Relaxed structures from a DFT study of these cases:
- an N dangling bond (backed by three Al) with S in place of the N near the interface of Al2O3 on Al0.25Ga0.75N(0001)
- an N dangling bond (backed by three Al) near the interface of Al2O3 on Al0.25Ga0.75N(0001)

They can include metastable forms and reference structures, such as a clean host or a free molecule. Learned potentials proposed many of the starting structures, and made any amorphous part.

A periodic cell (Al71Ga56H3N74O79S, charge +2), relaxed in r2SCAN:
284
Lattice="11.4785 0 0 -0.4415 11.47 0 -0.3357 -0.4538 23.5157" pbc="T T T"
N 3.44 0.913 0.027
N 2.525 4.011 0.132
N 10.949 4.813 0.106
N 7.844 5.478 0.096
N 0.813 10.091 0.063
N 0.344 1.692 0.207
N 8.761 2.441 0.179
N 4.695 6.308 0.223
N 6.937 8.533 0.189
N 1.716 7.08 0.277
N 10.037 7.847 0.318
N 3.912 9.304 0.25
N 9.168 10.91 0.34
N 5.587 3.229 0.411
Ga 2.146 2.196 0.741
Al 5.046 1.509 0.815
Ga 10.504 3.042 0.761
Ga 7.4 3.728 0.754
Ga 4.27 4.53 0.818
Ga 1.204 5.269 0.805
Ga 9.574 6.013 0.806
Ga 6.542 6.73 0.794
Ga 0.345 8.359 0.848
Ga 2.559 10.624 0.764
Ga 10.993 11.333 0.815
Al 8.439 0.76 0.92
Al 3.449 7.574 0.852
Ga 8.67 9.088 0.902
Al 5.634 9.683 0.875
N 5.153 1.383 2.728
N 2.147 2.174 2.715
N 10.52 2.976 2.719
N 3.387 7.56 2.742
N 5.656 9.87 2.745
N 2.548 10.669 2.728
N 8.261 0.687 2.777
N 7.406 3.728 2.76
N 4.3 4.5 2.784
N 1.231 5.307 2.761
N 9.61 6.018 2.769
N 6.518 6.792 2.756
N 0.388 8.308 2.793
N 8.724 9.089 2.822
N 10.956 11.374 2.76
Al 6.51 0.168 3.324
Ga 5.63 3.193 3.343
Al 3.418 0.923 3.368
Ga 0.362 1.697 3.37
Ga 8.755 2.473 3.388
Ga 2.52 3.976 3.365
Ga 10.946 4.754 3.393
Ga 7.84 5.517 3.381
Ga 4.744 6.303 3.375
Al 1.672 7.047 3.382
Ga 10.071 7.81 3.387
Ga 6.958 8.575 3.417
Ga 3.857 9.365 3.359
Ga 0.808 10.111 3.405
Ga 9.179 10.881 3.406
N 6.524 0.172 5.234
N 3.4 0.893 5.273
N 0.312 1.721 5.325
N 8.786 2.474 5.339
N 5.646 3.213 5.3
N 2.541 3.976 5.312
N 7.814 5.543 5.332
N 4.793 6.314 5.325
N 1.662 7.035 5.279
N 10.034 7.836 5.34
N 3.839 9.386 5.306
N 0.826 10.123 5.35
N 10.928 4.706 5.351
N 6.991 8.56 5.364
N 9.176 10.834 5.355
Ga 8.285 0.671 5.928
Ga 5.178 1.418 5.904
Ga 7.417 3.731 5.932
Ga 4.316 4.506 5.902
Ga 9.612 6.028 5.933
Al 6.529 6.808 5.918
Ga 3.421 7.583 5.923
Ga 0.346 8.327 5.944
Al 8.736 9.084 5.937
Ga 5.632 9.865 5.915
Al 2.549 10.627 5.937
Ga -0.086 -0.084 5.968
Ga 2.096 2.188 5.962
Al 10.512 2.958 5.964
Ga 1.22 5.259 5.963
N 4.275 4.491 7.837
N 6.538 6.802 7.803
N 8.759 9.092 7.835
N 2.571 10.601 7.831
N -0.053 -0.057 7.926
N 8.292 0.698 7.888
N 5.169 1.437 7.854
N 2.064 2.223 7.93
N 10.505 2.9 7.871
N 7.447 3.694 7.881
N 1.256 5.222 7.931
N 9.623 6.009 7.872
N 3.436 7.618 7.868
N 0.352 8.311 7.889
N 5.592 9.87 7.865
Ga 5.632 3.229 8.442
Ga 4.76 6.296 8.417
Ga 6.967 8.612 8.447
Ga 6.508 0.186 8.499
Ga 3.4 0.916 8.516
Al 8.758 2.442 8.465
Al 2.577 3.964 8.486
Ga 10.915 4.717 8.516
Ga 7.846 5.521 8.476
Ga 1.683 7.049 8.513
Ga 10.066 7.791 8.515
Al 3.86 9.372 8.474
Ga 0.814 10.089 8.543
Ga 9.202 10.879 8.498
Al 0.339 1.683 8.552
N 4.775 6.276 10.33
N 8.785 2.448 10.355
N 5.613 3.263 10.371
N 2.663 3.974 10.39
N 7.822 5.53 10.419
N 6.946 8.689 10.377
N 3.863 9.407 10.364
N 6.471 0.199 10.466
N 3.375 0.883 10.479
N 0.312 1.673 10.495
N 10.885 4.691 10.48
N 1.701 7.025 10.479
N 10.071 7.754 10.456
N 0.855 10.038 10.502
N 9.225 10.873 10.451
Ga 7.412 3.709 10.912
Ga 1.247 5.196 10.893
Ga 8.285 0.672 11.041
Ga 5.126 1.51 11.028
Al 10.474 2.923 11.048
Al 4.393 4.558 10.982
Ga 6.507 6.852 10.965
Ga 3.5 7.594 10.978
Ga 8.751 9.096 11.009
Al 5.598 9.896 10.994
Ga 2.093 2.224 11.069
Al 2.56 10.59 11.108
Ga -0.047 -0.188 11.194
Ga 9.551 6.003 11.179
Ga 0.35 8.253 11.152
H 8.341 0.605 12.596
O 7.355 3.347 12.737
O 4.776 4.769 12.729
O 1.188 4.993 12.719
O 6.603 7.34 12.722
O 5.337 9.902 12.728
O 4.746 2.019 12.838
O 3.878 7.467 12.776
O 9.072 8.949 12.822
O 10.422 2.977 12.867
O 2.587 10.766 12.895
O 1.875 2.421 12.984
O 9.017 6.104 12.999
O 0.246 7.873 13.041
O -0.248 10.724 12.991
Al 5.706 3.386 13.607
Al 8.158 7.635 13.563
Al 8.781 2.858 13.737
Al 0.526 3.572 13.667
Al 5.321 8.289 13.697
Al 4.002 6.017 13.798
Al 0.859 6.377 13.781
Al 4.16 10.733 13.826
Al 3.327 2.163 13.972
Al 10.581 9.173 13.959
Al 1.148 11.146 14.179
O 8.696 1.261 14.562
O -0.342 5.349 14.588
O 2.42 6.17 14.657
O 6.97 8.564 14.748
O 5.566 0.392 14.799
O 4.148 3.562 14.796
Al 9.361 5.707 14.781
O 5.113 6.767 14.911
O 4.238 9.303 14.86
O 3.119 0.668 14.962
O 9.054 3.948 15.046
O 9.63 7.603 14.977
O 0.446 0.793 15.062
O 6.706 2.908 15.067
O 0.752 9.643 15.116
O 9.478 10.185 15.114
Al 10.171 0.435 15.236
Al 7.057 1.085 15.424
O 0.865 3.353 15.401
O 7.554 5.868 15.469
Al 8.003 9.546 15.844
Al 6.52 7.23 15.996
Al 7.523 4.153 16.134
Al 4.532 0.742 16.322
Al -0.109 4.743 16.328
Al 2.355 6.359 16.422
O 7.282 11.025 16.406
Al 0.527 1.934 16.529
Al 4.346 3.88 16.531
Al 4.029 9.034 16.55
O 2.514 8.107 16.743
O 10.279 1.298 16.754
O 9.753 5.692 16.808
Al 0.994 9.125 16.773
O 0.74 6.144 16.884
Al 9.66 7.477 16.897
O 6.148 1.342 17.029
O 3.801 2.271 17.032
O 7.994 8.162 16.971
O 5.933 4.487 17.119
O 5.319 7.957 17.205
O 3.262 5.104 17.278
O 10.811 8.787 17.298
O 3.948 10.67 17.293
O -0.215 3.411 17.55
O 8.471 3.717 17.653
Al 7.155 0.287 17.931
Al 9.591 2.393 17.946
O 1.513 1.322 17.967
O 1.573 9.828 18.366
Al 9.077 5.26 18.545
Al 3.115 2.193 18.635
O 8.462 1.129 18.664
Al 5.894 4.622 18.902
O 9.718 7.108 18.859
Al 5.06 7.599 18.921
Al 10.274 9.223 18.965
Al 1.507 -0.084 19.117
O 5.895 10.703 19.098
O 2.091 3.58 19.196
Al 2.927 5.215 19.216
O 8.673 10.035 19.176
Al 4.063 10.581 19.205
O -0.643 10.939 19.19
Al 0.257 3.371 19.338
O 4.649 5.933 19.269
O 3.736 8.731 19.251
O 4.789 3.253 19.353
O 1.687 6.555 19.353
O 3.386 0.585 19.463
O 10.549 2.061 19.476
O 10.627 4.839 19.512
Al 1.944 8.363 19.515
Al 9.822 0.397 19.566
O 7.497 5.12 19.552
Al -0.181 6.58 19.684
Al 7.112 9.584 19.709
O 6.491 7.99 19.792
O 0.117 8.434 19.931
O 1.581 -0.319 21.027
Al 5.188 2.917 21.062
O 3.915 10.523 21.14
O 0.555 3.522 21.224
O 3.047 5.035 21.154
O 9.249 0.531 21.298
O 6.667 2.091 21.288
O 2.034 8.576 21.342
Al 3.195 0.402 21.544
O 3.514 2.255 21.481
O 8.923 3.764 21.468
O 5.75 4.654 21.458
Al 7.563 5.011 21.48
O 10.826 6.296 21.455
O 7.308 9.588 21.473
O 8.015 6.79 21.604
O 4.817 7.554 21.605
O 10.036 9.198 21.618
Al 0.474 9.522 21.62
Al 10.588 4.474 21.691
Al 6.629 7.953 21.734
Al 8.315 2.046 21.791
Al 2.25 3.566 21.76
Al 4.446 5.816 21.865
Al 3.657 8.923 21.89
Al 9.621 7.456 21.999
Al 8.752 10.389 22.032
H 0.009 1.218 22.701
H 1.343 6.655 22.772
S 6.217 -0.281 23.391

A periodic cell (Al71Ga56H3N74O79S, charge +3, net moment 1 μB), relaxed in r2SCAN:
284
Lattice="11.4785 0 0 -0.4415 11.47 0 -0.3357 -0.4538 23.5157" pbc="T T T"
N 3.436 0.909 0.028
N 2.52 4.008 0.129
N 10.945 4.807 0.114
N 7.839 5.474 0.076
N 0.807 10.088 0.065
N 0.343 1.688 0.215
N 8.762 2.434 0.182
N 4.691 6.304 0.219
N 6.933 8.531 0.188
N 1.713 7.078 0.278
N 10.032 7.848 0.316
N 3.909 9.302 0.253
N 9.164 10.911 0.345
N 5.588 3.22 0.486
Al 5.037 1.464 0.842
Ga 2.142 2.194 0.75
Ga 10.504 3.035 0.773
Ga 7.443 3.739 0.788
Ga 4.241 4.551 0.843
Ga 1.199 5.268 0.813
Ga 9.568 6.015 0.81
Ga 6.541 6.728 0.799
Ga 2.552 10.617 0.769
Ga 10.988 11.331 0.826
Al 8.436 0.759 0.933
Al 3.446 7.572 0.857
Ga 0.341 8.354 0.853
Ga 8.666 9.087 0.908
Al 5.633 9.679 0.881
N 5.149 1.377 2.738
N 2.146 2.173 2.72
N 10.516 2.974 2.729
N 3.386 7.559 2.744
N 2.545 10.669 2.731
N 8.257 0.687 2.789
N 7.412 3.725 2.76
N 4.297 4.501 2.781
N 1.231 5.306 2.765
N 9.606 6.017 2.768
N 6.516 6.788 2.753
N 0.386 8.307 2.796
N 8.721 9.091 2.827
N 5.654 9.872 2.752
N 10.951 11.373 2.771
Al 6.511 0.166 3.339
Al 3.413 0.922 3.376
Ga 0.36 1.698 3.374
Ga 8.751 2.473 3.406
Ga 5.633 3.198 3.351
Ga 2.522 3.977 3.374
Ga 10.944 4.756 3.393
Ga 7.837 5.517 3.39
Ga 4.745 6.302 3.382
Al 1.671 7.046 3.384
Ga 10.068 7.807 3.389
Ga 6.956 8.568 3.419
Ga 3.854 9.362 3.361
Ga 0.804 10.108 3.408
Ga 9.173 10.88 3.417
N 6.527 0.176 5.256
N 3.395 0.894 5.281
N 0.312 1.723 5.332
N 5.641 3.216 5.302
N 2.537 3.978 5.318
N 7.812 5.55 5.337
N 4.793 6.32 5.33
N 1.661 7.038 5.282
N 10.034 7.84 5.342
N 3.835 9.389 5.309
N 8.785 2.473 5.364
N 10.926 4.71 5.353
N 6.99 8.561 5.369
N 0.824 10.125 5.355
N 9.171 10.839 5.378
Ga 8.285 0.676 5.942
Ga 5.169 1.429 5.896
Ga 7.41 3.744 5.925
Ga 4.313 4.513 5.898
Ga 9.609 6.031 5.928
Al 6.527 6.809 5.922
Ga 3.422 7.583 5.923
Ga 0.345 8.327 5.942
Al 8.735 9.079 5.936
Ga 5.629 9.859 5.908
Al 2.546 10.628 5.938
Ga -0.081 -0.081 5.964
Ga 2.095 2.195 5.959
Al 10.517 2.966 5.959
Ga 1.22 5.263 5.958
N 4.272 4.501 7.837
N 6.533 6.816 7.809
N 8.755 9.093 7.842
N 2.567 10.606 7.839
N -0.05 -0.048 7.934
N 5.153 1.45 7.857
N 2.06 2.232 7.935
N 10.514 2.916 7.873
N 7.438 3.715 7.885
N 1.258 5.233 7.934
N 9.622 6.018 7.871
N 3.434 7.625 7.874
N 0.348 8.32 7.894
N 5.582 9.868 7.864
N 8.289 0.709 7.965
Al 8.767 2.497 8.422
Ga 5.622 3.245 8.429
Ga 4.758 6.303 8.416
Ga 6.961 8.617 8.446
Ga 6.456 0.176 8.452
Ga 3.386 0.922 8.509
Al 0.342 1.694 8.546
Al 2.577 3.975 8.478
Ga 10.922 4.739 8.502
Ga 7.845 5.544 8.465
Ga 1.684 7.059 8.503
Ga 10.067 7.789 8.511
Al 3.852 9.373 8.471
Ga 0.813 10.092 8.542
Ga 9.232 10.853 8.47
N 4.772 6.283 10.337
N 8.794 2.496 10.36
N 5.605 3.273 10.368
N 2.662 3.983 10.389
N 7.822 5.553 10.418
N 6.941 8.708 10.38
N 3.863 9.419 10.367
N 6.461 0.208 10.487
N 3.371 0.887 10.483
N 0.313 1.685 10.5
N 10.888 4.714 10.475
N 1.7 7.043 10.477
N 10.063 7.771 10.46
N 0.838 10.054 10.514
N 9.218 10.892 10.501
Ga 8.276 0.697 10.586
Ga 7.387 3.752 10.884
Ga 1.253 5.215 10.875
Ga 5.11 1.528 11.015
Al 10.503 2.957 11.031
Al 4.385 4.57 10.982
Ga 6.501 6.87 10.961
Ga 3.498 7.601 10.97
Ga 8.741 9.086 11.015
Al 5.591 9.891 11.003
Ga 2.098 2.239 11.063
Ga 0.345 8.258 11.139
Al 2.553 10.591 11.095
Ga -0.03 -0.161 11.212
Ga 9.553 6.019 11.173
O 7.351 3.339 12.709
O 4.767 4.75 12.746
O 1.21 5.013 12.705
O 6.602 7.351 12.726
O 5.346 9.931 12.742
O 4.77 1.984 12.838
O 3.886 7.49 12.771
O 9.056 8.97 12.838
O 10.439 3.012 12.85
O 2.565 10.731 12.886
O 1.895 2.432 12.991
O 9.014 6.097 13.008
O 0.241 7.88 13.037
O -0.296 10.777 13.04
H 8.642 0.444 13.499
Al 5.712 3.356 13.605
Al 8.152 7.635 13.563
Al 8.8 2.965 13.673
Al 0.557 3.61 13.66
Al 5.325 8.303 13.7
Al 4.016 6.041 13.781
Al 0.876 6.391 13.773
Al 4.13 10.73 13.833
Al 3.347 2.132 13.963
Al 10.58 9.131 13.97
O 8.804 1.112 14.185
Al 1.177 11.096 14.177
O -0.328 5.35 14.571
O 2.438 6.16 14.647
O 5.547 0.377 14.812
O 4.241 3.472 14.817
Al 9.38 5.721 14.791
O 6.971 8.581 14.755
O 3.148 0.612 14.932
O 5.122 6.774 14.906
O 4.233 9.302 14.864
O 6.854 2.817 15.038
O 9.088 3.933 15.049
O 9.637 7.61 14.976
O 0.557 0.76 15.133
O 0.738 9.603 15.11
O 9.471 10.183 15.116
Al 10.325 0.382 15.195
O 0.887 3.363 15.389
Al 6.952 1.073 15.509
O 7.557 5.855 15.463
Al 7.995 9.559 15.86
Al 6.521 7.23 15.994
Al 7.55 4.15 16.145
Al 4.468 0.712 16.342
Al -0.1 4.755 16.322
Al 2.364 6.353 16.413
O 7.305 11.101 16.364
Al 0.542 1.973 16.53
Al 4.332 3.851 16.549
O 10.194 1.425 16.566
Al 4.027 9.017 16.555
O 2.516 8.097 16.736
O 9.754 5.693 16.787
Al 0.988 9.099 16.779
O 0.739 6.168 16.854
Al 9.66 7.478 16.913
O 3.74 2.246 17.018
O 7.992 8.17 16.967
O 6.083 1.323 17.076
O 5.941 4.437 17.09
O 5.324 7.953 17.204
O 3.254 5.085 17.26
O 10.795 8.8 17.298
O 3.931 10.649 17.296
O -0.202 3.415 17.537
O 8.478 3.724 17.65
Al 9.598 2.401 17.916
Al 7.145 0.289 17.954
O 1.481 1.316 17.973
O 1.562 9.817 18.363
O 8.482 1.126 18.617
Al 3.09 2.185 18.64
Al 9.072 5.264 18.556
O 9.711 7.103 18.845
Al 5.895 4.624 18.883
Al 5.058 7.595 18.927
Al 10.265 9.225 18.975
Al 1.498 -0.094 19.121
O 8.656 10.039 19.148
O 5.891 10.69 19.091
O 2.082 3.579 19.188
Al 2.922 5.211 19.219
O 4.645 5.923 19.235
O 3.728 8.722 19.242
Al 4.051 10.568 19.216
O -0.657 10.941 19.18
O 4.778 3.249 19.304
Al 0.252 3.376 19.342
O 1.679 6.548 19.342
O 10.552 2.052 19.433
O 3.376 0.578 19.452
O 10.627 4.84 19.488
O 7.489 5.118 19.541
Al 1.936 8.355 19.521
Al 9.814 0.401 19.57
Al -0.187 6.575 19.689
Al 7.11 9.574 19.716
O 6.49 7.984 19.789
O 0.109 8.424 19.927
O 1.576 -0.322 21.024
Al 5.184 2.911 21.002
O 3.045 5.029 21.141
O 3.907 10.515 21.135
O 0.547 3.52 21.218
O 9.232 0.532 21.287
O 6.648 2.088 21.294
O 2.028 8.573 21.341
O 5.734 4.636 21.441
O 10.811 6.285 21.45
O 3.527 2.257 21.477
O 8.918 3.755 21.459
Al 7.554 5.007 21.506
O 7.308 9.586 21.471
Al 3.192 0.397 21.556
O 8.011 6.79 21.595
O 4.811 7.545 21.593
O 10.028 9.201 21.605
Al 0.469 9.52 21.633
Al 10.58 4.464 21.715
Al 6.626 7.95 21.744
Al 8.296 2.046 21.804
Al 2.247 3.564 21.763
Al 4.442 5.808 21.871
Al 3.653 8.915 21.897
Al 9.613 7.454 22.001
Al 8.746 10.392 22.041
H 0.007 1.213 22.708
H 1.342 6.652 22.773
S 6.216 -0.283 23.392

A periodic cell (Al71Ga56H3N74O79S, charge +4), relaxed in r2SCAN:
284
Lattice="11.4785 0 0 -0.4415 11.47 0 -0.3357 -0.4538 23.5157" pbc="T T T"
N 3.436 0.914 0.027
N 2.526 4.011 0.131
N 10.948 4.814 0.102
N 7.845 5.483 0.124
N 0.812 10.092 0.064
N 0.342 1.693 0.204
N 8.761 2.441 0.181
N 4.697 6.308 0.227
N 6.938 8.533 0.196
N 3.91 9.307 0.249
N 1.715 7.082 0.277
N 10.036 7.849 0.32
N 9.168 10.909 0.34
N 5.59 3.228 0.453
Ga 2.142 2.197 0.736
Al 5.039 1.495 0.813
Ga 10.506 3.044 0.753
Ga 7.412 3.726 0.751
Ga 4.261 4.537 0.82
Ga 1.203 5.271 0.797
Ga 9.581 6.019 0.804
Ga 6.537 6.734 0.798
Al 3.447 7.578 0.85
Ga 0.345 8.363 0.844
Ga 2.556 10.624 0.757
Ga 10.992 11.334 0.809
Al 8.439 0.759 0.915
Ga 8.669 9.091 0.899
Al 5.63 9.684 0.873
N 5.151 1.385 2.727
N 2.143 2.176 2.714
N 10.518 2.979 2.716
N 3.388 7.562 2.744
N 5.654 9.871 2.747
N 2.547 10.671 2.728
N 8.261 0.688 2.775
N 7.405 3.73 2.76
N 4.298 4.502 2.789
N 1.23 5.308 2.759
N 9.612 6.021 2.772
N 6.517 6.795 2.764
N 0.387 8.312 2.794
N 8.723 9.091 2.824
N 10.956 11.377 2.759
Al 6.512 0.167 3.321
Ga 5.628 3.191 3.343
Al 3.413 0.924 3.366
Ga 0.362 1.697 3.367
Ga 8.76 2.468 3.383
Ga 2.516 3.976 3.362
Ga 10.949 4.753 3.39
Ga 7.843 5.519 3.38
Ga 4.741 6.306 3.376
Al 1.672 7.048 3.381
Ga 10.072 7.813 3.385
Ga 6.957 8.58 3.416
Ga 3.856 9.366 3.358
Ga 0.807 10.113 3.402
Ga 9.181 10.882 3.401
N 6.523 0.175 5.233
N 3.397 0.897 5.272
N 0.31 1.723 5.324
N 8.783 2.477 5.333
N 5.644 3.215 5.298
N 2.539 3.979 5.31
N 10.927 4.71 5.35
N 7.814 5.545 5.331
N 4.791 6.316 5.328
N 1.66 7.038 5.281
N 10.034 7.84 5.341
N 3.837 9.389 5.308
N 6.989 8.565 5.367
N 0.822 10.126 5.35
N 9.174 10.84 5.354
Ga 8.28 0.676 5.923
Ga 5.172 1.421 5.902
Ga 7.413 3.735 5.93
Ga 4.313 4.508 5.902
Ga 9.613 6.034 5.931
Al 6.529 6.813 5.918
Ga 3.42 7.587 5.924
Ga 0.345 8.332 5.945
Al 8.733 9.091 5.935
Ga 5.629 9.87 5.915
Al 2.546 10.632 5.939
Ga 11.388 -0.078 5.966
Ga 2.094 2.191 5.961
Al 10.51 2.963 5.963
Ga 1.219 5.264 5.964
N 4.274 4.491 7.835
N 6.538 6.802 7.803
N 8.76 9.092 7.839
N 2.569 10.602 7.834
N -0.052 -0.058 7.928
N 8.292 0.697 7.886
N 5.168 1.436 7.851
N 2.064 2.223 7.928
N 10.505 2.901 7.87
N 7.446 3.695 7.878
N 1.254 5.224 7.929
N 9.622 6.012 7.87
N 3.436 7.618 7.869
N 0.352 8.312 7.892
N 5.593 9.872 7.868
Ga 5.632 3.228 8.44
Ga 4.76 6.292 8.419
Ga 6.507 0.188 8.498
Ga 3.4 0.916 8.519
Al 8.758 2.443 8.463
Al 2.576 3.963 8.488
Ga 10.915 4.715 8.518
Ga 7.846 5.518 8.478
Ga 1.685 7.047 8.516
Ga 10.067 7.789 8.519
Ga 6.966 8.607 8.45
Al 3.858 9.371 8.48
Ga 0.815 10.089 8.548
Ga 9.203 10.88 8.495
Al 0.342 1.685 8.556
N 4.776 6.274 10.329
N 8.785 2.441 10.356
N 5.611 3.262 10.365
N 2.661 3.974 10.39
N 7.822 5.529 10.417
N 6.948 8.688 10.378
N 3.864 9.406 10.366
N 6.477 0.2 10.471
N 3.375 0.884 10.478
N 0.313 1.672 10.495
N 10.883 4.691 10.477
N 1.703 7.025 10.477
N 10.076 7.75 10.46
N 0.857 10.034 10.503
N 9.236 10.865 10.456
Ga 7.406 3.712 10.911
Ga 1.246 5.197 10.898
Ga 8.282 0.675 11.025
Ga 5.12 1.513 11.035
Al 4.389 4.556 10.989
Ga 6.505 6.851 10.974
Ga 3.501 7.598 10.989
Ga 8.748 9.094 11.021
Al 5.598 9.896 11.005
Ga 2.094 2.225 11.08
Al 10.474 2.923 11.055
Al 2.562 10.592 11.116
Ga -0.041 -0.181 11.207
Ga 9.552 6.001 11.192
Ga 0.353 8.255 11.167
H 8.402 0.544 12.598
O 7.356 3.338 12.726
O 4.785 4.771 12.727
O 1.192 4.993 12.718
O 6.608 7.342 12.724
O 5.337 9.902 12.733
O 4.743 2.022 12.834
O 3.883 7.463 12.777
O 9.078 8.941 12.824
O 10.42 2.981 12.866
O 2.585 10.758 12.895
O 1.874 2.422 12.985
O 9.021 6.099 13.002
O 0.25 7.868 13.041
O -0.246 10.723 12.989
Al 5.706 3.383 13.611
Al 8.16 7.63 13.58
Al 8.777 2.869 13.739
Al 0.525 3.576 13.672
Al 5.324 8.29 13.708
Al 4.008 6.012 13.804
Al 0.869 6.375 13.786
Al 4.155 10.731 13.834
Al 3.325 2.161 13.977
Al 10.59 9.161 13.979
Al 1.153 11.142 14.186
O 8.693 1.238 14.504
O -0.334 5.345 14.588
O 2.427 6.167 14.661
O 5.564 0.395 14.794
O 4.157 3.56 14.793
Al 9.371 5.704 14.793
O 6.973 8.565 14.75
O 5.122 6.765 14.909
O 4.238 9.3 14.864
O 3.12 0.658 14.957
O 9.637 7.602 14.975
O 0.445 0.784 15.062
O 6.728 2.903 15.055
O 9.064 3.943 15.053
O 0.745 9.633 15.112
O 9.476 10.181 15.107
Al 10.171 0.431 15.221
Al 7.056 1.079 15.419
O 0.869 3.347 15.402
O 7.564 5.871 15.462
Al 8.001 9.55 15.848
Al 6.523 7.229 16.003
Al 7.525 4.154 16.133
Al 4.534 0.741 16.323
Al -0.102 4.733 16.329
Al 2.359 6.361 16.426
O 7.29 11.037 16.401
Al 0.519 1.932 16.526
Al 4.341 3.879 16.53
Al 4.029 9.034 16.556
O 10.255 1.318 16.724
O 2.512 8.108 16.745
O 9.759 5.69 16.8
Al 0.994 9.127 16.775
O 0.741 6.139 16.886
Al 9.661 7.476 16.903
O 6.148 1.347 17.022
O 3.796 2.268 17.024
O 7.996 8.161 16.97
O 5.932 4.492 17.1
O 5.319 7.955 17.206
O 3.26 5.102 17.282
O 10.809 8.788 17.298
O 3.948 10.672 17.294
O -0.214 3.409 17.553
O 8.469 3.724 17.653
Al 7.152 0.293 17.93
Al 9.585 2.395 17.946
O 1.506 1.32 17.962
O 1.571 9.829 18.366
Al 9.082 5.26 18.543
Al 3.099 2.186 18.621
O 8.458 1.133 18.666
Al 5.892 4.627 18.88
O 9.718 7.095 18.854
Al 5.06 7.599 18.923
Al 10.276 9.233 18.963
Al 1.504 -0.084 19.117
O 5.895 10.706 19.096
O 2.093 3.574 19.206
Al 2.927 5.214 19.216
O 8.672 10.036 19.183
Al 4.062 10.582 19.205
O -0.646 10.945 19.186
O 4.8 3.257 19.338
Al 0.258 3.364 19.34
O 4.652 5.932 19.273
O 1.684 6.553 19.349
O 3.736 8.731 19.255
O 3.381 0.59 19.467
O 10.544 2.06 19.474
O 10.625 4.832 19.524
O 7.492 5.121 19.543
Al 1.942 8.362 19.513
Al 9.817 0.398 19.567
Al -0.18 6.581 19.685
Al 7.108 9.587 19.711
O 6.492 7.989 19.796
O 0.112 8.434 19.929
O 1.578 -0.318 21.027
Al 5.187 2.918 21.039
O 3.916 10.525 21.141
O 0.553 3.514 21.229
O 3.047 5.037 21.155
O 9.246 0.532 21.301
O 6.655 2.087 21.319
O 2.03 8.574 21.342
Al 7.56 5.01 21.443
Al 3.195 0.404 21.531
O 3.528 2.26 21.492
O 8.914 3.765 21.469
O 5.754 4.648 21.474
O 10.825 6.298 21.457
O 7.305 9.586 21.478
O 8.011 6.78 21.613
O 4.818 7.553 21.611
O 10.036 9.196 21.623
Al 0.472 9.521 21.614
Al 2.251 3.565 21.749
Al 10.586 4.475 21.674
Al 6.627 7.951 21.728
Al 8.315 2.044 21.787
Al 4.448 5.816 21.861
Al 3.655 8.924 21.882
Al 9.62 7.456 21.996
Al 8.752 10.387 22.028
H 0.008 1.219 22.697
H 1.343 6.66 22.771
S 6.217 -0.282 23.387
